Relaxed structures: Pnnm In4Se3(010) on Pm-3m BaSnO3(100)

1 cell of In4Se3(010) on 3 of BaSnO3(100), with [001] along [010]; the film is strained by +0.9% and +0.0% in the plane and −0.3% along its normal. The learned potential PET-MAD placed the film on the substrate, for up to three pairs of terminations. DFT then relaxed up to 6 Å on each side of the interface, with the rest of the substrate held and the rest of the film rigid, and the same atoms of each slab alone.

The interface (15 Ba, 24 In, 45 O, 18 Se and 15 Sn atoms), relaxed in r2SCAN+rVV10:
117
Lattice="4.1233 0 0 0 12.3698 0 0 0 60.48" pbc="T T F"
O 2.059 2.06 7.138
O 2.059 6.183 7.138
O 2.059 10.307 7.138
Ba 0.001 -0.001 7.262
Ba 0.001 4.122 7.262
Ba 0.001 8.245 7.262
O 0 2.06 9.199
Sn 2.061 2.059 9.177
O 2.062 4.122 9.199
O 0 6.183 9.199
Sn 2.061 6.183 9.177
O 2.062 8.245 9.199
O 0 10.306 9.199
Sn 2.061 10.306 9.177
O 2.062 12.368 9.199
O 2.061 2.062 11.248
O 2.061 6.185 11.248
O 2.061 10.309 11.248
Ba 4.121 4.12 11.277
Ba 4.121 8.244 11.277
Ba 4.121 12.367 11.277
O 2.062 0 13.311
O 0 2.062 13.311
Sn 2.062 2.062 13.311
O 2.062 4.123 13.311
O 0 6.185 13.311
Sn 2.062 6.185 13.311
O 2.062 8.246 13.311
O 0 10.308 13.311
Sn 2.062 10.308 13.311
Ba 0 0 15.373
O 2.062 2.062 15.373
Ba 0 4.123 15.373
O 2.062 6.185 15.373
Ba 0 8.246 15.373
O 2.062 10.308 15.373
O 2.062 0 17.435
O 0 2.062 17.435
Sn 2.062 2.062 17.435
O 2.062 4.123 17.435
O 0 6.185 17.435
Sn 2.062 6.185 17.435
O 2.062 8.246 17.435
O 0 10.308 17.435
Sn 2.062 10.308 17.435
Ba 0 0 19.496
O 2.062 2.062 19.496
Ba 0 4.123 19.496
O 2.062 6.185 19.496
Ba 0 8.246 19.496
O 2.062 10.308 19.496
O 0 6.183 21.546
Sn 2.062 6.181 21.54
O 0 2.044 21.578
Sn 2.062 2.06 21.578
O 2.062 4.111 21.569
O 2.062 8.254 21.556
O 0 10.31 21.583
Sn 2.062 10.302 21.558
O 2.062 12.365 21.565
Ba 0 0.031 23.573
Ba 0 4.119 23.627
O 2.062 6.24 23.57
Ba 0 8.185 23.62
O 2.062 1.958 23.682
O 2.062 10.359 23.655
O 2.062 4.148 25.423
O 0 6.163 25.611
Sn 2.062 6.161 25.619
O 2.062 8.2 25.63
O 4.122 1.775 25.741
Sn 2.062 10.201 25.683
Sn 2.061 2.168 25.804
O 0 10.499 25.913
O 2.062 12.335 26.075
In 0.001 12.326 27.201
Se 2.059 2.787 28.422
In 4.12 1.476 29.614
Se 4.112 11.298 30.734
In 4.115 2.759 32.113
In 2.05 11.254 32.423
Se 4.112 7.536 32.522
Se 2.053 1.404 33.347
In 4.111 5.162 33.608
In 2.05 8.793 33.781
Se 2.05 4.993 35.352
In 4.115 1.735 35.675
Se 4.114 11.195 35.703
In 2.051 7.547 36.28
In 2.053 11.091 37.376
In 4.116 4.528 37.972
Se 4.113 7.446 37.952
Se 2.049 1.276 38.311
In 2.056 9.596 39.714
In 4.11 1.143 40.049
Se 2.053 4.835 40.371
Se 4.116 11.025 40.985
In 2.056 7.316 41.315
In 4.114 3.426 41.651
Se 4.118 7.454 43.053
Se 2.053 1.253 43.415
In 2.051 10.714 43.38
In 4.117 4.902 43.995
In 4.114 1.353 45.087
Se 2.056 5.005 45.666
In 2.051 7.923 45.675
Se 4.119 11.172 46.016
In 4.119 2.594 47.559
In 2.055 11.337 47.756
Se 4.115 7.605 48.065
Se 2.058 1.362 48.828
In 4.117 5.06 48.865
In 2.055 8.977 49.292
Se 2.054 5.05 50.676
In 2.05 7.606 51.71
In 4.114 4.476 52.967
Se 4.113 7.345 53.323

The strained slab of Pnnm In4Se3(010) alone (24 In and 18 Se atoms), relaxed in r2SCAN+rVV10:
42
Lattice="4.1233 0 0 0 12.3698 0 0 0 38.4" pbc="T T F"
Se 2.046 1.141 6.567
In 2.047 10.658 6.909
In 4.108 1.369 8.18
Se 4.108 11.165 9.176
In 4.108 2.747 10.588
Se 4.11 7.484 11.03
In 2.047 11.182 10.993
Se 2.047 1.347 11.79
In 4.108 5.105 12.136
In 2.049 8.715 12.306
Se 2.046 4.95 13.868
In 4.112 1.692 14.191
Se 4.111 11.152 14.219
In 2.048 7.504 14.796
In 2.05 11.048 15.892
In 4.112 4.485 16.488
Se 4.109 7.403 16.468
Se 2.045 1.233 16.827
In 2.053 9.553 18.23
In 4.106 1.1 18.565
Se 2.049 4.792 18.887
Se 4.112 10.982 19.501
In 2.052 7.273 19.831
In 4.111 3.383 20.168
Se 4.114 7.411 21.569
Se 2.049 1.21 21.931
In 2.048 10.671 21.896
In 4.113 4.859 22.511
In 4.11 1.31 23.603
Se 2.052 4.962 24.181
In 2.048 7.88 24.191
Se 4.115 11.129 24.532
In 4.116 2.551 26.075
In 2.052 11.294 26.272
Se 4.112 7.562 26.581
Se 2.054 1.319 27.344
In 4.114 5.017 27.381
In 2.052 8.934 27.808
Se 2.051 5.007 29.192
In 2.046 7.563 30.226
In 4.111 4.433 31.483
Se 4.109 7.302 31.839

The interface (15 Ba, 24 In, 45 O, 18 Se and 15 Sn atoms), relaxed in r2SCAN+rVV10:
117
Lattice="4.1233 0 0 0 12.3698 0 0 0 60.48" pbc="T T F"
Sn 2.06 2.06 6.996
O 4.122 2.059 6.977
O 2.064 4.122 6.977
Sn 2.06 6.184 6.996
O 4.122 6.182 6.977
O 2.064 8.245 6.977
Sn 2.06 10.307 6.996
O 4.122 10.306 6.977
O 2.064 12.368 6.977
O 2.062 2.061 9.022
Ba 4.122 4.12 8.968
O 2.062 6.184 9.022
Ba 4.122 8.243 8.968
O 2.062 10.307 9.022
Ba 4.122 12.366 8.968
O 0.001 2.061 11.078
Sn 2.062 2.06 11.084
O 2.064 4.122 11.079
O 0.001 6.185 11.078
Sn 2.062 6.183 11.084
O 2.064 8.245 11.079
O 0.001 10.308 11.078
Sn 2.062 10.306 11.084
O 2.064 12.368 11.079
Ba 0 0 13.138
O 2.062 2.062 13.138
Ba 0 4.123 13.138
O 2.062 6.185 13.138
Ba 0 8.246 13.138
O 2.062 10.308 13.138
O 2.062 0 15.2
O 0 2.062 15.2
Sn 2.062 2.062 15.2
O 2.062 4.123 15.2
O 0 6.185 15.2
Sn 2.062 6.185 15.2
O 2.062 8.246 15.2
O 0 10.308 15.2
Sn 2.062 10.308 15.2
Ba 0 0 17.262
O 2.062 2.062 17.262
Ba 0 4.123 17.262
O 2.062 6.185 17.262
Ba 0 8.246 17.262
O 2.062 10.308 17.262
O 2.062 0 19.323
O 0 2.062 19.323
Sn 2.062 2.062 19.323
O 2.062 4.123 19.323
O 0 6.185 19.323
Sn 2.062 6.185 19.323
O 2.062 8.246 19.323
O 0 10.308 19.323
Sn 2.062 10.308 19.323
Ba 4.123 8.251 21.35
Ba 0 0.014 21.369
O 2.061 2.064 21.408
Ba 0 4.114 21.375
O 2.061 6.154 21.369
O 2.061 10.351 21.373
O 2.061 8.258 23.347
Sn 2.061 6.2 23.42
O 4.123 6.186 23.396
Sn 2.061 10.299 23.432
O 4.122 10.314 23.407
O 2.061 0.017 23.485
Sn 2.061 2.071 23.505
O 4.123 2.054 23.537
O 2.06 4.116 23.482
Ba 4.119 4.278 25.439
O 2.062 6.278 25.427
Ba 0 8.223 25.39
Ba 4.12 12.212 25.385
O 2.061 10.282 25.458
O 2.063 2.08 25.609
In 2.047 1.762 27.802
Se 2.036 4.554 28.316
In 4.097 4.489 30.021
Se 4.092 1.94 30.777
In 4.091 5.947 32.373
In 2.031 1.98 32.523
Se 4.09 10.701 32.718
Se 2.03 4.496 33.486
In 4.089 8.351 33.836
In 2.028 11.974 33.991
Se 2.027 8.182 35.556
Se 4.092 2.014 35.906
In 4.093 4.924 35.878
In 2.029 10.736 36.483
In 2.031 1.91 37.579
In 4.093 7.717 38.175
Se 4.09 10.635 38.155
Se 2.026 4.465 38.514
In 2.034 0.415 39.917
In 4.087 4.332 40.252
Se 2.03 8.024 40.574
Se 4.093 1.844 41.189
In 2.033 10.505 41.518
In 4.092 6.614 41.855
Se 4.095 10.643 43.256
In 2.029 1.533 43.583
Se 2.03 4.442 43.618
In 4.095 8.091 44.199
In 4.091 4.542 45.29
Se 2.033 8.194 45.869
In 2.029 11.111 45.878
Se 4.096 1.991 46.219
In 4.097 5.783 47.762
In 2.033 2.156 47.959
Se 4.093 10.794 48.268
Se 2.035 4.551 49.031
In 4.095 8.249 49.068
In 2.033 12.166 49.495
Se 2.032 8.239 50.879
In 2.028 10.794 51.914
In 4.091 7.665 53.17
Se 4.09 10.534 53.526
